Relaxed crystal structures

Ba4Al2O7 (P63/mmc), relaxed in PBEsol:
{"group": "P6_3/mmc", "cell": {"a": 6.071, "c": 15.795}, "sites": [["Ba", "2a", 0, 0, 0], ["Ba", "2b", 0, 0, 0.25], ["Ba", "4f", "1/3", "2/3", 0.0648], ["Al", "4f", "1/3", "2/3", 0.6421], ["O", "12k", 0.1783, 0.3566, 0.6023], ["O", "2d", "1/3", "2/3", 0.75]]}

Ba3Al4O9 (P-31c), relaxed in PBEsol:
{"group": "P-31c", "cell": {"a": 5.144, "c": 23.776}, "sites": [["Ba", "2a", 0, 0, 0.25], ["Ba", "4f", "1/3", "2/3", 0.0543], ["Al", "4f", "1/3", "2/3", 0.1778], ["Al", "4f", "2/3", "1/3", 0.1281], ["O", "2c", "1/3", "2/3", 0.25], ["O", "4f", "2/3", "1/3", 0.0521], ["O", "12i", 0.3612, -0.0038, 0.1522]]}

Ba3Al4O9 (P-31c), relaxed in r2SCAN:
{"group": "P-31c", "cell": {"a": 5.169, "c": 23.884}, "sites": [["Ba", "2a", 0, 0, 0.25], ["Ba", "4f", "1/3", "2/3", 0.0544], ["Al", "4f", "1/3", "2/3", 0.1783], ["Al", "4f", "2/3", "1/3", 0.1287], ["O", "2c", "1/3", "2/3", 0.25], ["O", "4f", "2/3", "1/3", 0.0533], ["O", "12i", 0.3678, -0.0037, 0.1528]]}

Ba3Al4O9 (P-1), relaxed in r2SCAN:
{"group": "P-1", "cell": {"a": 6.935, "b": 8.155, "c": 9.764, "alpha": 85.05, "beta": 73.6, "gamma": 73.71}, "sites": [["Ba", "2i", 0.0485, 0.0546, 0.1945], ["Ba", "2i", 0.1764, 0.5607, 0.1523], ["Ba", "2i", 0.3033, 0.2175, 0.4626], ["Al", "2i", 0.2607, 0.7221, 0.4331], ["Al", "2i", 0.3338, 0.558, 0.7323], ["Al", "2i", 0.414, 0.1848, 0.8057], ["Al", "2i", 0.4339, 0.8225, 0.9113], ["O", "2i", 0.0386, 0.7902, 0.3711], ["O", "2i", 0.2044, 0.6995, 0.6197], ["O", "2i", 0.2317, 0.382, 0.7914], ["O", "2i", 0.2809, 0.0291, 0.8796], ["O", "2i", 0.2955, 0.6812, 0.8825], ["O", "2i", 0.31, 0.2308, 0.1939], ["O", "2i", 0.3985, 0.5184, 0.3546], ["O", "2i", 0.4161, 0.7983, 0.0948], ["O", "2i", 0.4236, 0.8656, 0.3731]]}

PbAl2O4 (P21), relaxed in r2SCAN:
{"group": "P2_1", "cell": {"a": 8.56, "b": 8.914, "c": 5.197, "beta": 93.24}, "sites": [["Pb", "2a", 0.4663, 0, 0.2636], ["Pb", "2a", 0.0027, 0.9985, 0.2128], ["Al", "2a", 0.191, 0.8464, 0.7147], ["Al", "2a", 0.8019, 0.8474, 0.7289], ["Al", "2a", 0.7041, 0.6834, 0.2238], ["Al", "2a", 0.6805, 0.1783, 0.7981], ["O", "2a", 0.2618, 0.1861, 0.4403], ["O", "2a", 0.7289, 0.3261, 0.5874], ["O", "2a", 0.3176, 0.5014, 0.3398], ["O", "2a", 0.2742, 0.9987, 0.8885], ["O", "2a", 0.1756, 0.3093, 0.936], ["O", "2a", 0.2024, 0.6863, 0.9109], ["O", "2a", 0.4895, 0.2344, 0.8654], ["O", "2a", 0.9925, 0.8938, 0.64]]}

Ba4Al6O13 (C2), relaxed in r2SCAN:
{"group": "C2", "cell": {"a": 9.034, "b": 5.209, "c": 16.225, "beta": 91.03}, "sites": [["Ba", "4c", 0.0045, 0, 0.1411], ["Ba", "4c", 0.3388, -0.0158, 0.4208], ["Al", "4c", 0.3293, 0.012, 0.0279], ["Al", "4c", 0.3383, 0.0152, 0.2364], ["Al", "4c", 0.1703, 0.4992, 0.3105], ["O", "2a", 0, 0.6374, 0], ["O", "4c", 0.3193, 0.6763, 0.0186], ["O", "4c", 0.3125, 0.0802, 0.1332], ["O", "4c", 0.0103, 0.3809, 0.2604], ["O", "4c", 0.2036, 0.8081, 0.2725], ["O", "4c", 0.8236, 0.8005, 0.2921], ["O", "4c", 0.1504, 0.5095, 0.4204]]}

Ba4Al6O13 (P63mc), relaxed in r2SCAN:
{"group": "P6_3mc", "cell": {"a": 12.882, "c": 5.607}, "sites": [["Ba", "2b", "1/3", "2/3", 0], ["Ba", "6c", 0.1098, 0.8902, 0.2736], ["Al", "12d", 0.073, 0.405, 0.8463], ["O", "2a", 0, 0, 0.0306], ["O", "6c", 0.2082, 0.7918, 0.9325], ["O", "6c", 0.4498, 0.5502, 0.8547], ["O", "12d", 0.0259, 0.3304, 0.5679]]}
